Relaxed structures from a DFT study of P on Ru's site at the basal ⟨a⟩ edge dislocation in Ru (P63/mmc)

They can include metastable forms and reference structures, such as a clean host or a free molecule. Learned potentials proposed many of the starting structures, and made any amorphous part.

The defect in the dipole's cell (PRu743), relaxed in PBEsol with the first 496 atoms held:
744
Lattice="41.8698 0 0 0.0729 25.5336 2.3305 0 0 9.3219" pbc="T T T"
Ru 9.901 5.577 0.554
Ru 4.471 1.298 0.74
Ru 15.733 1.311 0.733
Ru 7.262 1.406 0.698
Ru 10.095 1.443 0.69
Ru 12.938 1.419 0.696
Ru 4.173 5.471 0.749
Ru 16.022 5.474 0.738
Ru 7.103 5.578 0.681
Ru 13.245 5.621 0.669
Ru 21.319 1.009 0.784
Ru 40.768 1.008 0.784
Ru 1.676 1.15 0.764
Ru 18.534 1.159 0.763
Ru 26.981 4.971 0.786
Ru 35.134 4.976 0.785
Ru 24.264 5.072 0.781
Ru 37.849 5.077 0.781
Ru 21.541 5.201 0.775
Ru 40.57 5.202 0.775
Ru 1.43 5.335 0.768
Ru 18.815 5.339 0.767
Ru 8.628 3.496 1.405
Ru 11.547 3.532 1.365
Ru 0.19 3.17 1.537
Ru 20.036 3.173 1.536
Ru 2.963 3.311 1.514
Ru 17.249 3.324 1.504
Ru 5.788 3.47 1.456
Ru 14.428 3.473 1.461
Ru 31.063 7.032 1.546
Ru 25.691 7.139 1.548
Ru 28.376 7.061 1.546
Ru 33.751 7.065 1.547
Ru 36.436 7.144 1.549
Ru 23.187 11.537 1.545
Ru 38.963 11.541 1.546
Ru 22.799 3.031 1.552
Ru 39.3 3.033 1.553
Ru 23.013 7.254 1.551
Ru 39.115 7.257 1.551
Ru 20.35 7.39 1.56
Ru 41.782 7.389 1.557
Ru 2.553 7.53 1.575
Ru 17.712 7.539 1.58
Ru 5.15 7.698 1.622
Ru 15.136 7.723 1.636
Ru 20.576 11.691 1.563
Ru 41.578 11.687 1.561
Ru 2.316 11.837 1.58
Ru 17.971 11.848 1.583
Ru 4.92 11.984 1.602
Ru 15.368 11.998 1.605
Ru 7.533 12.089 1.621
Ru 10.146 12.115 1.636
Ru 12.755 12.094 1.623
Ru 41.43 16 1.55
Ru 2.19 16.139 1.56
Ru 18.112 16.15 1.561
Ru 4.835 16.262 1.568
Ru 7.493 16.35 1.574
Ru 15.468 16.273 1.569
Ru 10.153 16.38 1.577
Ru 12.812 16.356 1.575
Ru 7.663 7.888 1.708
Ru 12.62 7.874 1.74
Ru 10.159 7.818 1.769
Ru 11.422 5.6 2.842
Ru 8.68 5.588 2.918
Ru 8.665 1.425 3.028
Ru 11.523 1.447 3.008
Ru 14.332 1.374 3.049
Ru 5.598 5.536 3.048
Ru 39.378 0.937 3.123
Ru 0.287 1.079 3.105
Ru 19.927 1.083 3.104
Ru 3.072 1.224 3.084
Ru 17.135 1.235 3.081
Ru 5.876 1.366 3.051
Ru 33.775 4.941 3.117
Ru 25.622 5.018 3.114
Ru 36.492 5.023 3.114
Ru 22.904 5.135 3.109
Ru 39.209 5.138 3.109
Ru 0.062 5.268 3.103
Ru 20.179 5.269 3.102
Ru 2.804 5.402 3.094
Ru 17.424 5.408 3.087
Ru 14.637 5.551 3.055
Ru 28.409 9.181 3.082
Ru 31.069 9.156 3.08
Ru 33.728 9.185 3.083
Ru 25.753 9.265 3.088
Ru 36.386 9.271 3.089
Ru 23.11 9.389 3.096
Ru 39.031 9.393 3.096
Ru 20.483 9.535 3.108
Ru 41.662 9.532 3.106
Ru 2.405 9.682 3.123
Ru 17.877 9.694 3.126
Ru 20.646 13.848 3.094
Ru 41.514 13.845 3.095
Ru 2.259 13.991 3.11
Ru 18.035 14.002 3.112
Ru 4.883 14.128 3.126
Ru 15.413 14.139 3.127
Ru 7.516 14.218 3.138
Ru 12.781 14.225 3.141
Ru 10.149 14.255 3.145
Ru 41.309 18.143 3.099
Ru 2.106 18.274 3.105
Ru 18.208 18.285 3.106
Ru 4.784 18.389 3.108
Ru 15.529 18.399 3.109
Ru 7.47 18.469 3.11
Ru 10.157 18.503 3.111
Ru 12.845 18.476 3.11
Ru 41.029 22.362 3.119
Ru 1.918 22.499 3.104
Ru 18.419 22.509 3.104
Ru 4.67 22.621 3.091
Ru 15.664 22.633 3.09
Ru 7.418 22.709 3.08
Ru 10.166 22.745 3.076
Ru 12.916 22.717 3.08
Ru 4.992 9.849 3.151
Ru 15.295 9.866 3.158
Ru 7.577 9.971 3.202
Ru 10.145 9.992 3.228
Ru 12.716 9.982 3.209
Ru 10.095 3.496 3.707
Ru 12.965 3.523 3.729
Ru 4.374 3.387 3.818
Ru 15.847 3.402 3.819
Ru 7.219 3.535 3.766
Ru 6.004 24.78 3.836
Ru 14.339 24.794 3.835
Ru 8.776 24.852 3.818
Ru 11.563 24.857 3.816
Ru 37.924 2.969 3.89
Ru 21.42 3.101 3.875
Ru 40.679 3.101 3.876
Ru 1.574 3.241 3.858
Ru 18.645 3.248 3.851
Ru 29.719 7.038 3.877
Ru 32.407 7.041 3.877
Ru 27.032 7.095 3.877
Ru 35.094 7.098 3.878
Ru 24.351 7.192 3.88
Ru 37.776 7.198 3.88
Ru 21.679 7.32 3.885
Ru 40.451 7.322 3.884
Ru 1.236 7.458 3.894
Ru 19.028 7.463 3.896
Ru 3.858 7.61 3.922
Ru 16.419 7.627 3.931
Ru 37.652 11.47 3.869
Ru 21.881 11.614 3.884
Ru 40.271 11.614 3.884
Ru 1.012 11.762 3.901
Ru 19.273 11.769 3.903
Ru 3.618 11.914 3.922
Ru 16.671 11.926 3.925
Ru 6.225 12.043 3.942
Ru 14.065 12.057 3.946
Ru 0.873 16.07 3.886
Ru 19.427 16.079 3.886
Ru 3.511 16.205 3.895
Ru 16.792 16.215 3.895
Ru 6.163 16.311 3.901
Ru 14.141 16.321 3.902
Ru 8.823 16.374 3.906
Ru 11.482 16.376 3.906
Ru 0.649 20.329 3.881
Ru 19.677 20.339 3.882
Ru 3.369 20.455 3.876
Ru 16.955 20.466 3.876
Ru 6.086 20.557 3.871
Ru 8.803 20.618 3.868
Ru 11.521 20.618 3.868
Ru 14.239 20.567 3.871
Ru 0.451 24.524 3.873
Ru 19.899 24.53 3.872
Ru 3.228 24.663 3.855
Ru 17.116 24.674 3.852
Ru 6.408 7.809 3.983
Ru 13.884 7.835 4.021
Ru 8.841 12.116 3.961
Ru 11.449 12.112 3.962
Ru 8.9 7.882 4.086
Ru 11.399 7.853 4.086
Ru 10.269 5.571 5.209
Ru 13.051 5.58 5.301
Ru 21.319 1.009 5.445
Ru 40.768 1.008 5.445
Ru 1.677 1.151 5.426
Ru 18.533 1.158 5.423
Ru 4.471 1.296 5.399
Ru 15.732 1.314 5.398
Ru 7.263 1.408 5.362
Ru 10.099 1.441 5.35
Ru 12.938 1.415 5.354
Ru 26.981 4.971 5.446
Ru 35.133 4.976 5.447
Ru 24.264 5.072 5.442
Ru 37.85 5.078 5.442
Ru 21.542 5.2 5.436
Ru 40.57 5.203 5.437
Ru 1.424 5.335 5.429
Ru 18.805 5.34 5.428
Ru 4.2 5.466 5.408
Ru 16.055 5.485 5.403
Ru 6.974 5.611 5.356
Ru 27.08 9.217 5.416
Ru 29.738 9.161 5.411
Ru 32.398 9.161 5.412
Ru 35.058 9.222 5.416
Ru 24.429 9.324 5.422
Ru 37.711 9.328 5.423
Ru 21.794 9.461 5.431
Ru 40.349 9.462 5.431
Ru 1.101 9.605 5.444
Ru 19.177 9.613 5.447
Ru 40.21 13.77 5.416
Ru 0.951 13.918 5.433
Ru 19.341 13.926 5.434
Ru 3.57 14.062 5.449
Ru 0.77 18.21 5.434
Ru 19.542 18.219 5.433
Ru 3.444 18.335 5.437
Ru 16.87 18.346 5.438
Ru 6.126 18.435 5.439
Ru 14.188 18.442 5.44
Ru 8.813 18.493 5.441
Ru 11.502 18.498 5.441
Ru 0.54 22.431 5.442
Ru 19.799 22.439 5.442
Ru 3.295 22.563 5.428
Ru 17.041 22.574 5.428
Ru 6.044 22.671 5.416
Ru 8.793 22.734 5.408
Ru 11.54 22.739 5.406
Ru 14.29 22.681 5.415
Ru 3.703 9.761 5.466
Ru 16.585 9.782 5.469
Ru 6.28 9.925 5.505
Ru 14.003 9.938 5.516
Ru 16.725 14.076 5.45
Ru 6.198 14.183 5.463
Ru 8.833 14.246 5.474
Ru 14.098 14.19 5.466
Ru 11.465 14.251 5.474
Ru 8.864 9.995 5.552
Ru 11.425 9.997 5.553
Ru 8.654 3.524 6.037
Ru 5.778 3.46 6.131
Ru 11.563 3.492 6.06
Ru 14.411 3.491 6.104
Ru 10.173 24.868 6.145
Ru 22.8 3.03 6.213
Ru 39.301 3.033 6.214
Ru 0.189 3.17 6.199
Ru 20.034 3.174 6.195
Ru 2.968 3.313 6.171
Ru 17.253 3.323 6.17
Ru 31.063 7.032 6.207
Ru 25.691 7.139 6.209
Ru 28.375 7.061 6.207
Ru 33.75 7.065 6.208
Ru 36.436 7.144 6.209
Ru 23.013 7.254 6.212
Ru 39.115 7.258 6.212
Ru 20.35 7.39 6.219
Ru 41.782 7.389 6.219
Ru 2.556 7.528 6.234
Ru 17.717 7.541 6.242
Ru 23.187 11.538 6.206
Ru 38.963 11.541 6.207
Ru 20.576 11.691 6.224
Ru 41.578 11.687 6.222
Ru 2.316 11.837 6.241
Ru 17.971 11.849 6.244
Ru 41.43 15.999 6.211
Ru 2.19 16.139 6.221
Ru 18.112 16.15 6.222
Ru 4.835 16.262 6.229
Ru 7.493 16.349 6.235
Ru 15.468 16.273 6.23
Ru 10.152 16.38 6.238
Ru 12.812 16.356 6.235
Ru 41.158 20.264 6.215
Ru 2.01 20.394 6.209
Ru 18.316 20.404 6.209
Ru 4.727 20.509 6.204
Ru 15.597 20.52 6.204
Ru 7.445 20.594 6.2
Ru 10.162 20.626 6.198
Ru 12.879 20.6 6.2
Ru 40.931 24.453 6.213
Ru 1.84 24.595 6.194
Ru 18.507 24.604 6.193
Ru 4.617 24.726 6.174
Ru 15.727 24.736 6.174
Ru 7.388 24.823 6.159
Ru 12.949 24.831 6.153
Ru 5.148 7.696 6.282
Ru 15.139 7.734 6.302
Ru 4.92 11.984 6.263
Ru 15.369 11.998 6.266
Ru 7.533 12.088 6.28
Ru 10.145 12.115 6.297
Ru 12.755 12.094 6.286
Ru 10.139 7.82 6.431
Ru 7.669 7.877 6.381
Ru 12.633 7.89 6.387
Ru 8.727 5.606 7.514
Ru 11.46 5.591 7.553
Ru 3.073 1.223 7.745
Ru 17.135 1.237 7.741
Ru 5.872 1.363 7.715
Ru 8.673 1.441 7.674
Ru 11.529 1.432 7.689
Ru 14.325 1.382 7.705
Ru 5.578 5.539 7.727
Ru 14.614 5.551 7.693
Ru 28.409 9.181 7.743
Ru 31.068 9.156 7.74
Ru 33.728 9.184 7.744
Ru 25.753 9.266 7.749
Ru 7.418 22.709 7.742
Ru 10.167 22.744 7.737
Ru 12.915 22.716 7.74
Ru 39.378 0.937 7.785
Ru 0.286 1.079 7.766
Ru 19.926 1.083 7.765
Ru 33.775 4.941 7.779
Ru 25.622 5.018 7.775
Ru 36.492 5.023 7.775
Ru 22.904 5.135 7.77
Ru 39.209 5.138 7.77
Ru 0.06 5.268 7.764
Ru 20.178 5.269 7.763
Ru 2.807 5.401 7.752
Ru 17.427 5.41 7.752
Ru 36.386 9.271 7.75
Ru 23.109 9.389 7.757
Ru 39.031 9.393 7.757
Ru 20.483 9.535 7.768
Ru 41.662 9.532 7.768
Ru 2.405 9.682 7.783
Ru 17.878 9.694 7.788
Ru 4.992 9.846 7.812
Ru 15.296 9.871 7.82
Ru 20.646 13.849 7.755
Ru 41.515 13.844 7.756
Ru 2.259 13.991 7.771
Ru 18.035 14.002 7.772
Ru 4.883 14.127 7.786
Ru 15.413 14.14 7.789
Ru 7.516 14.219 7.8
Ru 12.781 14.225 7.801
Ru 10.149 14.255 7.806
Ru 41.309 18.143 7.761
Ru 2.105 18.275 7.767
Ru 18.207 18.285 7.767
Ru 4.785 18.389 7.769
Ru 15.53 18.399 7.77
Ru 7.469 18.47 7.771
Ru 10.158 18.503 7.772
Ru 12.845 18.476 7.771
Ru 41.028 22.362 7.781
Ru 1.919 22.499 7.765
Ru 18.419 22.508 7.765
Ru 4.671 22.622 7.751
Ru 15.664 22.633 7.752
Ru 7.572 9.978 7.861
Ru 10.147 9.992 7.889
Ru 12.711 9.979 7.872
Ru 7.233 3.523 8.403
Ru 10.09 3.501 8.373
Ru 12.978 3.547 8.415
Ru 21.419 3.101 8.536
Ru 40.678 3.101 8.538
Ru 1.576 3.241 8.517
Ru 18.647 3.249 8.515
Ru 4.365 3.387 8.488
Ru 15.836 3.402 8.469
Ru 29.719 7.039 8.538
Ru 32.407 7.04 8.538
Ru 27.032 7.094 8.539
Ru 35.094 7.1 8.539
Ru 24.351 7.193 8.541
Ru 37.776 7.197 8.541
Ru 21.679 7.32 8.545
Ru 40.451 7.322 8.545
Ru 37.652 11.469 8.53
Ru 21.881 11.613 8.545
Ru 40.271 11.614 8.545
Ru 0.873 16.071 8.547
Ru 19.428 16.078 8.547
Ru 0.649 20.33 8.542
Ru 19.678 20.338 8.543
Ru 3.37 20.455 8.537
Ru 16.956 20.466 8.537
Ru 6.086 20.557 8.532
Ru 8.803 20.615 8.529
Ru 11.521 20.622 8.529
Ru 14.238 20.566 8.532
Ru 0.45 24.524 8.534
Ru 19.899 24.531 8.533
Ru 3.229 24.663 8.515
Ru 17.116 24.675 8.513
Ru 6.003 24.781 8.498
Ru 8.778 24.85 8.479
Ru 14.338 24.793 8.495
Ru 11.565 24.858 8.479
Ru 37.923 2.969 8.551
Ru 1.237 7.458 8.554
Ru 19.03 7.463 8.559
Ru 3.858 7.607 8.583
Ru 16.42 7.631 8.595
Ru 1.012 11.762 8.562
Ru 19.273 11.769 8.564
Ru 3.618 11.912 8.583
Ru 16.671 11.928 8.587
Ru 6.224 12.047 8.604
Ru 8.841 12.112 8.62
Ru 11.449 12.118 8.625
Ru 14.064 12.053 8.607
Ru 3.511 16.204 8.556
Ru 16.792 16.216 8.557
Ru 6.163 16.312 8.562
Ru 14.141 16.32 8.564
Ru 8.823 16.373 8.567
Ru 11.483 16.377 8.567
Ru 6.411 7.811 8.66
Ru 13.888 7.837 8.66
Ru 8.905 7.877 8.739
Ru 11.405 7.865 8.753
Ru 27.08 9.218 10.076
Ru 29.738 9.159 10.072
Ru 32.398 9.162 10.073
Ru 35.058 9.221 10.077
Ru 24.429 9.323 10.083
Ru 37.71 9.328 10.084
Ru 21.794 9.461 10.093
Ru 40.349 9.461 10.092
Ru 1.102 9.605 10.105
Ru 19.177 9.613 10.107
Ru 3.701 9.763 10.126
Ru 16.581 9.779 10.133
Ru 40.21 13.77 10.077
Ru 0.951 13.918 10.094
Ru 19.341 13.926 10.095
Ru 3.57 14.063 10.11
Ru 16.725 14.075 10.112
Ru 6.198 14.181 10.124
Ru 8.833 14.248 10.134
Ru 11.465 14.249 10.136
Ru 14.098 14.192 10.126
Ru 0.77 18.21 10.094
Ru 19.542 18.219 10.095
Ru 3.444 18.335 10.098
Ru 16.87 18.346 10.099
Ru 6.126 18.434 10.101
Ru 14.188 18.444 10.101
Ru 8.813 18.495 10.102
Ru 11.502 18.497 10.102
Ru 0.54 22.431 10.102
Ru 19.8 22.439 10.104
Ru 3.295 22.563 10.089
Ru 17.041 22.575 10.089
Ru 6.044 22.671 10.077
Ru 8.793 22.735 10.068
Ru 11.541 22.739 10.069
Ru 14.289 22.68 10.076
Ru 6.283 9.923 10.167
Ru 14.004 9.938 10.177
Ru 8.863 10.001 10.21
Ru 11.424 9.991 10.218
Ru 4.617 24.724 10.837
Ru 15.725 24.739 10.833
Ru 7.392 24.823 10.816
Ru 12.953 24.833 10.817
Ru 10.167 24.869 10.807
Ru 41.159 20.264 10.876
Ru 2.01 20.394 10.87
Ru 18.316 20.404 10.87
Ru 4.728 20.509 10.865
Ru 15.597 20.52 10.865
Ru 7.445 20.593 10.861
Ru 10.162 20.626 10.859
Ru 12.88 20.6 10.861
Ru 40.932 24.453 10.874
Ru 1.84 24.595 10.855
Ru 18.506 24.604 10.854
Ru 29.665 0.634 0.803
Ru 32.426 0.643 0.804
Ru 26.876 0.745 0.8
Ru 35.211 0.747 0.804
Ru 24.095 0.876 0.792
Ru 37.993 0.877 0.794
Ru 29.7 4.905 0.782
Ru 32.413 4.912 0.783
Ru 28.437 11.317 1.527
Ru 31.073 11.271 1.527
Ru 33.709 11.32 1.529
Ru 25.807 11.402 1.538
Ru 36.34 11.409 1.538
Ru 31.08 15.52 1.529
Ru 33.65 15.543 1.509
Ru 28.516 15.551 1.501
Ru 25.938 15.69 1.532
Ru 36.225 15.7 1.533
Ru 23.351 15.853 1.544
Ru 38.815 15.852 1.544
Ru 28.31 2.804 1.563
Ru 31.05 2.758 1.566
Ru 33.792 2.811 1.563
Ru 25.557 2.907 1.557
Ru 36.544 2.91 1.56
Ru 20.741 16.003 1.553
Ru 28.653 17.624 2.984
Ru 33.512 17.646 2.99
Ru 31.09 18.227 3.004
Ru 31.044 0.62 3.133
Ru 28.278 0.671 3.139
Ru 33.818 0.678 3.132
Ru 25.486 0.808 3.127
Ru 36.604 0.809 3.129
Ru 22.706 0.943 3.118
Ru 28.345 4.928 3.113
Ru 31.058 4.906 3.111
Ru 28.464 13.43 3.066
Ru 31.08 13.402 3.059
Ru 33.691 13.439 3.071
Ru 25.857 13.549 3.071
Ru 36.299 13.556 3.071
Ru 23.255 13.696 3.082
Ru 38.903 13.697 3.083
Ru 26.119 17.856 3.064
Ru 36.056 17.86 3.069
Ru 23.506 18.003 3.088
Ru 38.668 18.005 3.092
Ru 20.871 18.146 3.102
Ru 35.481 22.099 3.147
Ru 23.927 22.232 3.125
Ru 38.28 22.228 3.13
Ru 21.169 22.371 3.114
Ru 32.65 21.932 3.195
Ru 29.575 21.962 3.162
Ru 26.727 22.101 3.153
Ru 29.812 15.499 3.816
Ru 32.347 15.518 3.819
Ru 27.229 15.614 3.848
Ru 26.937 2.849 3.89
Ru 29.684 2.771 3.893
Ru 32.42 2.78 3.892
Ru 35.166 2.855 3.891
Ru 24.178 2.969 3.884
Ru 27.12 11.345 3.864
Ru 29.756 11.274 3.855
Ru 32.391 11.279 3.856
Ru 35.027 11.351 3.865
Ru 24.496 11.469 3.873
Ru 34.934 15.623 3.854
Ru 24.65 15.775 3.867
Ru 37.512 15.78 3.867
Ru 22.049 15.928 3.879
Ru 40.119 15.926 3.879
Ru 27.855 19.93 3.945
Ru 34.386 19.906 3.937
Ru 25.099 20.068 3.897
Ru 37.069 20.076 3.897
Ru 22.386 20.202 3.888
Ru 39.812 20.195 3.89
Ru 31.123 23.985 3.926
Ru 28.269 24.117 3.91
Ru 33.943 24.103 3.903
Ru 25.456 24.25 3.893
Ru 36.765 24.251 3.895
Ru 22.673 24.39 3.884
Ru 39.547 24.389 3.885
P 30.35 20.008 4.21
Ru 29.876 17.584 5.318
Ru 32.307 17.629 5.315
Ru 29.7 4.906 5.442
Ru 32.414 4.905 5.443
Ru 29.767 13.398 5.386
Ru 32.389 13.402 5.386
Ru 27.159 13.482 5.395
Ru 34.996 13.495 5.399
Ru 24.556 13.621 5.407
Ru 37.6 13.623 5.405
Ru 21.952 13.773 5.421
Ru 27.36 17.74 5.367
Ru 34.81 17.765 5.391
Ru 24.812 17.929 5.412
Ru 37.362 17.932 5.415
Ru 22.192 18.076 5.428
Ru 39.987 18.071 5.428
Ru 29.667 0.635 5.462
Ru 32.43 0.643 5.462
Ru 26.881 0.737 5.462
Ru 35.214 0.747 5.46
Ru 24.096 0.875 5.453
Ru 37.993 0.877 5.455
Ru 31.14 21.799 5.516
Ru 28.131 22.022 5.502
Ru 34.066 22.008 5.48
Ru 25.322 22.157 5.465
Ru 36.892 22.163 5.47
Ru 22.546 22.302 5.452
Ru 39.658 22.298 5.45
Ru 31.086 15.492 6.143
Ru 28.311 2.802 6.221
Ru 31.051 2.765 6.226
Ru 33.793 2.811 6.225
Ru 25.559 2.907 6.217
Ru 36.545 2.913 6.219
Ru 28.436 11.303 6.191
Ru 31.073 11.278 6.187
Ru 33.71 11.309 6.192
Ru 25.806 11.402 6.198
Ru 36.34 11.408 6.198
Ru 28.511 15.555 6.163
Ru 33.645 15.577 6.166
Ru 25.937 15.69 6.193
Ru 36.226 15.698 6.194
Ru 23.351 15.852 6.205
Ru 38.816 15.853 6.204
Ru 20.74 16.003 6.214
Ru 26.495 20.004 6.246
Ru 35.705 20.013 6.248
Ru 23.742 20.135 6.224
Ru 38.455 20.132 6.222
Ru 21.026 20.269 6.216
Ru 32.523 24.048 6.232
Ru 26.86 24.17 6.232
Ru 35.363 24.171 6.229
Ru 24.066 24.318 6.219
Ru 38.157 24.319 6.223
Ru 21.283 24.462 6.209
Ru 29.235 19.835 6.343
Ru 33.001 19.848 6.327
Ru 29.717 24.011 6.251
Ru 31.044 17.651 7.61
Ru 28.463 13.438 7.723
Ru 31.077 13.399 7.718
Ru 33.691 13.443 7.724
Ru 25.855 13.546 7.731
Ru 36.299 13.554 7.732
Ru 23.254 13.696 7.744
Ru 38.903 13.697 7.743
Ru 28.611 17.644 7.679
Ru 33.542 17.65 7.707
Ru 26.095 17.846 7.718
Ru 36.063 17.853 7.726
Ru 31.052 0.628 7.795
Ru 28.272 0.681 7.787
Ru 33.817 0.691 7.796
Ru 25.487 0.807 7.787
Ru 36.606 0.815 7.788
Ru 22.704 0.944 7.778
Ru 28.344 4.929 7.773
Ru 31.057 4.897 7.773
Ru 23.505 18.006 7.752
Ru 38.67 18.004 7.752
Ru 20.869 18.145 7.762
Ru 32.631 21.958 7.828
Ru 26.721 22.09 7.81
Ru 35.485 22.094 7.816
Ru 23.933 22.229 7.79
Ru 38.278 22.23 7.788
Ru 21.168 22.371 7.774
Ru 29.664 21.874 7.88
Ru 24.178 2.969 8.545
Ru 27.121 11.347 8.524
Ru 29.754 11.283 8.518
Ru 32.391 11.284 8.519
Ru 35.025 11.354 8.524
Ru 24.495 11.47 8.534
Ru 29.799 15.517 8.488
Ru 32.355 15.521 8.49
Ru 27.218 15.601 8.511
Ru 34.936 15.618 8.512
Ru 24.646 15.774 8.53
Ru 37.518 15.778 8.531
Ru 22.047 15.928 8.54
Ru 40.119 15.926 8.539
Ru 22.381 20.202 8.549
Ru 22.673 24.39 8.544
Ru 39.547 24.389 8.547
Ru 29.682 2.774 8.556
Ru 32.422 2.777 8.557
Ru 26.935 2.852 8.55
Ru 35.168 2.857 8.553
Ru 27.848 19.927 8.622
Ru 34.235 19.971 8.605
Ru 25.123 20.073 8.56
Ru 37.092 20.068 8.561
Ru 39.804 20.197 8.55
Ru 31.123 24.007 8.587
Ru 28.296 24.084 8.559
Ru 33.949 24.113 8.562
Ru 25.46 24.246 8.557
Ru 36.766 24.252 8.556
Ru 31.488 19.851 8.715
Ru 29.879 17.621 9.971
Ru 32.293 17.616 10.011
Ru 27.362 17.746 10.035
Ru 34.801 17.757 10.028
Ru 29.774 13.406 10.051
Ru 32.378 13.416 10.053
Ru 27.158 13.484 10.057
Ru 34.998 13.489 10.056
Ru 24.556 13.62 10.069
Ru 37.601 13.625 10.069
Ru 21.952 13.772 10.082
Ru 24.814 17.928 10.076
Ru 37.363 17.934 10.078
Ru 22.193 18.076 10.087
Ru 39.985 18.071 10.09
Ru 25.324 22.161 10.133
Ru 36.889 22.161 10.128
Ru 22.548 22.301 10.111
Ru 39.659 22.298 10.112
Ru 31.113 21.879 10.222
Ru 28.154 22.022 10.153
Ru 34.08 22.053 10.158
Ru 29.231 19.833 10.92
Ru 26.506 20.01 10.915
Ru 35.701 20.007 10.899
Ru 23.738 20.135 10.886
Ru 38.454 20.134 10.885
Ru 21.028 20.269 10.877
Ru 32.522 24.028 10.911
Ru 29.7 24.061 10.889
Ru 26.863 24.177 10.888
Ru 35.37 24.188 10.892
Ru 24.063 24.322 10.881
Ru 38.157 24.32 10.883
Ru 21.284 24.462 10.869
Ru 32.977 19.862 10.952
